Relaxed structures: I41/a SrMoO4(001) on Pnma Sb2S3(100)

3 cells of SrMoO4(001) on 2 of Sb2S3(100), with [110] along [010]; the film is strained by +0.7% and −1.9% in the plane and +0.8% along its normal. The learned potential PET-MAD placed the film on the substrate, for up to three pairs of terminations. DFT then relaxed up to 6 Å on each side of the interface, with the rest of the substrate held and the rest of the film rigid, and the same atoms of each slab alone.

The interface (21 Mo, 84 O, 48 S, 32 Sb and 21 Sr atoms), relaxed in r2SCAN+rVV10:
206
Lattice="-7.6777 0 0 -3.8389 -11.2201 0 0 0 57.6" pbc="T T F"
S -10.566 -9.139 6.946
S -6.727 -9.139 6.946
Sb -8.645 -10.792 7.636
Sb -4.806 -10.792 7.636
S -8.645 -6.275 7.687
S -4.806 -6.275 7.687
S -6.722 -1.448 8.763
S -2.883 -1.448 8.763
Sb -6.726 -7.391 8.874
Sb -2.887 -7.391 8.874
Sb -8.642 -3.622 9.624
Sb -4.803 -3.622 9.624
S -8.642 -9.914 9.906
S -4.803 -9.914 9.906
S -6.724 -4.971 10.658
S -2.885 -4.971 10.658
Sb -6.729 -0.419 10.999
Sb -2.89 -0.419 10.999
S -4.805 -2.197 11.675
S -0.966 -2.197 11.675
S -6.718 -7.751 12.677
S -2.879 -7.751 12.677
Sb -8.637 -5.997 13.329
Sb -4.799 -5.997 13.329
S -8.637 -10.539 13.601
S -4.799 -10.539 13.601
S -6.718 -4.241 14.449
S -2.879 -4.241 14.449
Sb -10.557 -9.272 14.694
Sb -6.718 -9.272 14.694
Sb -4.799 -1.948 15.35
Sb -0.96 -1.948 15.35
S -8.637 -6.979 15.595
S -4.799 -6.979 15.595
S -6.718 -0.681 16.443
S -2.879 -0.681 16.443
Sb -6.718 -5.224 16.715
Sb -2.879 -5.224 16.715
S -8.637 -3.47 17.368
S -4.799 -3.47 17.368
S -10.557 -9.08 18.398
S -6.718 -9.08 18.398
Sb -8.637 -10.834 19.051
Sb -4.799 -10.834 19.051
S -8.637 -6.291 19.322
S -4.799 -6.291 19.322
S -6.718 -1.369 20.171
S -2.879 -1.369 20.171
Sb -6.718 -7.558 20.416
Sb -2.879 -7.558 20.416
Sb -8.637 -3.662 21.072
Sb -4.799 -3.662 21.072
S -8.637 -9.851 21.316
S -4.799 -9.851 21.316
S -6.718 -4.929 22.165
S -2.879 -4.929 22.165
Sb -6.718 -0.387 22.437
Sb -2.879 -0.387 22.437
S -4.799 -2.14 23.089
S -0.96 -2.14 23.089
S -6.727 -7.842 24.057
S -2.87 -7.831 24.055
Sb -8.635 -6.089 24.708
Sb -4.809 -5.925 24.79
S -8.629 -10.63 25.122
S -4.795 -10.564 25.078
S -2.895 -4.309 25.812
S -6.704 -4.311 25.859
Sb -6.693 -9.161 26.152
Sb -10.583 -9.122 26.163
Sb -0.951 -1.661 26.702
Sb -4.787 -1.53 26.694
S -8.637 -7.164 26.919
S -4.792 -7.114 26.961
S -6.726 -0.628 27.997
S -2.845 -0.619 27.991
Sb -2.875 -5.169 28.123
Sb -6.757 -5.1 28.206
S -8.671 -3.419 28.744
S -4.779 -3.675 28.948
O -6.354 -9.311 30.78
O -3.499 -8.809 30.781
O -2.401 -5.756 30.842
O -7.236 -5.276 30.886
O -3.605 -1.277 30.92
O -6.423 -1.862 30.958
Sr -1.158 -1.643 31.695
Sr -8.76 -9.153 31.794
Mo -4.921 -9.094 31.773
Sr -4.844 -5.35 31.812
Mo -8.692 -5.435 31.877
Mo -4.989 -1.622 31.927
O -4.6 -10.607 32.678
O -1.393 -3.911 32.725
O -5.225 -7.623 32.754
O -8.441 -6.908 32.847
O -4.606 -3.13 32.834
O -5.275 -0.124 32.874
O -7.181 -9.55 33.739
O -10.336 -8.701 33.749
O -6.526 -4.965 33.729
O -3.309 -5.811 33.762
O -7.206 -2.084 33.753
O -2.654 -1.208 33.755
Mo -6.864 -10.991 34.727
Mo -2.981 -7.262 34.736
Mo -6.84 -3.521 34.724
Sr -10.733 -10.992 34.75
Sr -6.804 -7.269 34.761
Sr -2.988 -3.508 34.76
O -5.43 -10.627 35.706
O -4.415 -7.614 35.715
O -9.233 -6.915 35.725
O -8.27 -3.881 35.707
O -5.411 -3.169 35.71
O -4.447 -0.131 35.718
O -10.187 -9.488 36.754
O -7.331 -8.767 36.758
O -6.348 -5.747 36.754
O -3.492 -5.027 36.758
O -2.509 -2.007 36.754
O -7.331 -1.287 36.758
Mo -8.76 -9.129 37.742
Sr -4.921 -9.13 37.731
Sr -8.76 -5.39 37.731
Mo -4.921 -5.389 37.742
Sr -4.921 -1.65 37.731
Mo -1.082 -1.649 37.742
O -8.387 -10.553 38.734
O -9.139 -7.707 38.734
O -4.548 -6.813 38.734
O -5.3 -3.967 38.734
O -8.387 -3.073 38.734
O -1.462 -0.227 38.734
O -3.382 -9.578 39.739
O -6.466 -8.683 39.737
O -7.221 -5.838 39.739
O -2.627 -4.943 39.737
O -3.382 -2.098 39.739
O -6.466 -1.203 39.737
Mo -10.68 -11 40.729
Sr -6.84 -11.001 40.741
Mo -6.841 -7.26 40.729
Sr -3.001 -7.261 40.741
Sr -6.84 -3.521 40.741
Mo -3.002 -3.52 40.729
O -9.251 -10.638 41.714
O -8.267 -7.619 41.72
O -5.412 -6.898 41.714
O -4.428 -3.879 41.72
O -1.573 -3.158 41.714
O -0.589 -0.139 41.72
O -6.348 -9.488 42.748
O -2.509 -5.747 42.748
O -6.348 -2.007 42.748
O -3.492 -8.767 42.752
O -7.331 -5.027 42.752
O -3.492 -1.287 42.752
Sr -8.76 -9.13 43.726
Mo -4.921 -9.129 43.737
Mo -8.76 -5.389 43.737
Sr -4.921 -5.39 43.726
Sr -1.083 -1.65 43.726
Mo -4.921 -1.649 43.737
O -4.548 -10.553 44.728
O -5.3 -7.707 44.728
O -8.387 -6.813 44.728
O -1.462 -3.967 44.728
O -4.548 -3.073 44.728
O -5.3 -0.227 44.728
O -7.199 -9.588 45.74
O -10.327 -8.673 45.739
O -3.361 -5.848 45.74
O -6.488 -4.933 45.739
O -7.199 -2.108 45.74
O -2.649 -1.193 45.739
Sr -10.681 -11.001 46.736
Mo -6.842 -11.001 46.744
Sr -6.842 -7.261 46.736
Mo -3.003 -7.261 46.744
Mo -6.842 -3.521 46.744
Sr -3.003 -3.521 46.736
O -5.376 -10.66 47.691
O -4.469 -7.596 47.695
O -9.215 -6.92 47.691
O -8.308 -3.856 47.695
O -5.376 -3.179 47.691
O -4.469 -0.115 47.695
O -10.276 -9.435 48.734
O -7.246 -8.817 48.743
O -6.437 -5.695 48.734
O -3.407 -5.077 48.743
O -2.598 -1.955 48.734
O -7.246 -1.337 48.743
Mo -8.763 -9.128 49.654
Sr -4.923 -9.129 49.663
Sr -8.762 -5.389 49.663
Mo -4.924 -5.388 49.654
Sr -4.923 -1.649 49.663
Mo -1.085 -1.648 49.654
O -8.516 -10.546 50.651
O -9.014 -7.712 50.653
O -4.677 -6.806 50.651
O -5.175 -3.971 50.653
O -8.516 -3.066 50.651
O -1.336 -0.231 50.653

The strained slab of I41/a SrMoO4(001) alone (21 Mo, 84 O and 21 Sr atoms), relaxed in r2SCAN+rVV10:
126
Lattice="-7.6777 0 0 -3.8389 -11.2201 0 0 0 33.6" pbc="T T F"
O -6.337 -9.391 6.9
O -3.502 -8.872 6.899
O -2.497 -5.652 6.9
O -7.339 -5.133 6.9
O -6.336 -1.912 6.9
O -3.501 -1.393 6.899
Sr -8.758 -9.133 7.843
Sr -4.918 -5.394 7.843
Sr -1.08 -1.653 7.843
Mo -4.919 -9.133 7.895
Mo -8.757 -5.393 7.895
Mo -4.918 -1.653 7.895
O -4.594 -10.633 8.827
O -5.241 -7.634 8.83
O -8.433 -6.893 8.828
O -1.402 -3.894 8.83
O -4.595 -3.152 8.828
O -5.241 -0.154 8.83
O -7.18 -9.563 9.811
O -10.334 -8.705 9.811
O -3.341 -5.823 9.811
O -6.495 -4.965 9.811
O -7.18 -2.083 9.811
O -2.656 -1.224 9.811
Sr -10.675 -11.004 10.809
Mo -6.836 -11.004 10.791
Sr -6.836 -7.264 10.81
Mo -2.997 -7.264 10.792
Mo -6.836 -3.524 10.791
Sr -2.997 -3.524 10.809
O -5.405 -10.645 11.773
O -4.426 -7.621 11.776
O -9.244 -6.905 11.773
O -8.265 -3.881 11.776
O -5.405 -3.165 11.773
O -4.426 -0.141 11.775
O -10.181 -9.493 12.816
O -7.325 -8.773 12.819
O -6.343 -5.753 12.816
O -3.487 -5.033 12.819
O -2.504 -2.013 12.816
O -7.325 -1.293 12.819
Mo -8.754 -9.135 13.804
Sr -4.916 -9.136 13.793
Sr -8.755 -5.396 13.793
Mo -4.915 -5.395 13.804
Sr -4.916 -1.656 13.793
Mo -1.077 -1.655 13.804
O -8.381 -10.559 14.796
O -9.134 -7.713 14.796
O -4.542 -6.819 14.796
O -5.295 -3.973 14.796
O -8.381 -3.079 14.796
O -1.456 -0.233 14.796
O -3.376 -9.584 15.801
O -6.46 -8.689 15.799
O -7.215 -5.844 15.801
O -2.621 -4.949 15.799
O -3.376 -2.104 15.801
O -6.46 -1.209 15.799
Mo -10.674 -11.006 16.791
Sr -6.834 -11.007 16.803
Mo -6.835 -7.266 16.791
Sr -2.995 -7.266 16.803
Sr -6.834 -3.526 16.803
Mo -2.996 -3.526 16.791
O -9.245 -10.644 17.776
O -8.261 -7.625 17.782
O -5.406 -6.904 17.776
O -4.422 -3.885 17.782
O -1.567 -3.164 17.776
O -0.584 -0.144 17.782
O -6.343 -9.493 18.81
O -3.487 -8.773 18.814
O -2.504 -5.753 18.81
O -7.325 -5.033 18.814
O -6.343 -2.013 18.81
O -3.487 -1.293 18.814
Sr -8.755 -9.136 19.788
Mo -4.915 -9.135 19.799
Mo -8.754 -5.395 19.799
Sr -4.916 -5.396 19.788
Mo -4.915 -1.655 19.799
Sr -1.077 -1.656 19.788
O -4.542 -10.559 20.79
O -5.295 -7.713 20.79
O -8.381 -6.819 20.79
O -1.456 -3.973 20.79
O -4.542 -3.079 20.79
O -5.295 -0.233 20.79
O -7.194 -9.594 21.802
O -10.321 -8.679 21.801
O -3.355 -5.854 21.802
O -6.482 -4.939 21.801
O -7.194 -2.114 21.802
O -2.643 -1.199 21.801
Sr -10.675 -11.007 22.798
Mo -6.836 -11.007 22.805
Sr -6.836 -7.267 22.798
Mo -2.998 -7.267 22.805
Mo -6.836 -3.527 22.805
Sr -2.998 -3.527 22.798
O -5.37 -10.665 23.753
O -4.464 -7.601 23.757
O -9.209 -6.925 23.753
O -8.302 -3.861 23.757
O -5.37 -3.185 23.753
O -4.464 -0.121 23.757
O -10.27 -9.441 24.796
O -7.24 -8.823 24.805
O -6.431 -5.701 24.796
O -3.401 -5.083 24.805
O -2.592 -1.961 24.796
O -7.24 -1.343 24.805
Mo -8.757 -9.134 25.716
Sr -4.918 -9.135 25.725
Sr -8.756 -5.395 25.725
Mo -4.919 -5.394 25.716
Sr -4.918 -1.655 25.725
Mo -1.08 -1.654 25.716
O -8.51 -10.552 26.713
O -9.008 -7.717 26.715
O -4.671 -6.812 26.713
O -5.169 -3.977 26.715
O -8.51 -3.072 26.713
O -1.33 -0.237 26.715
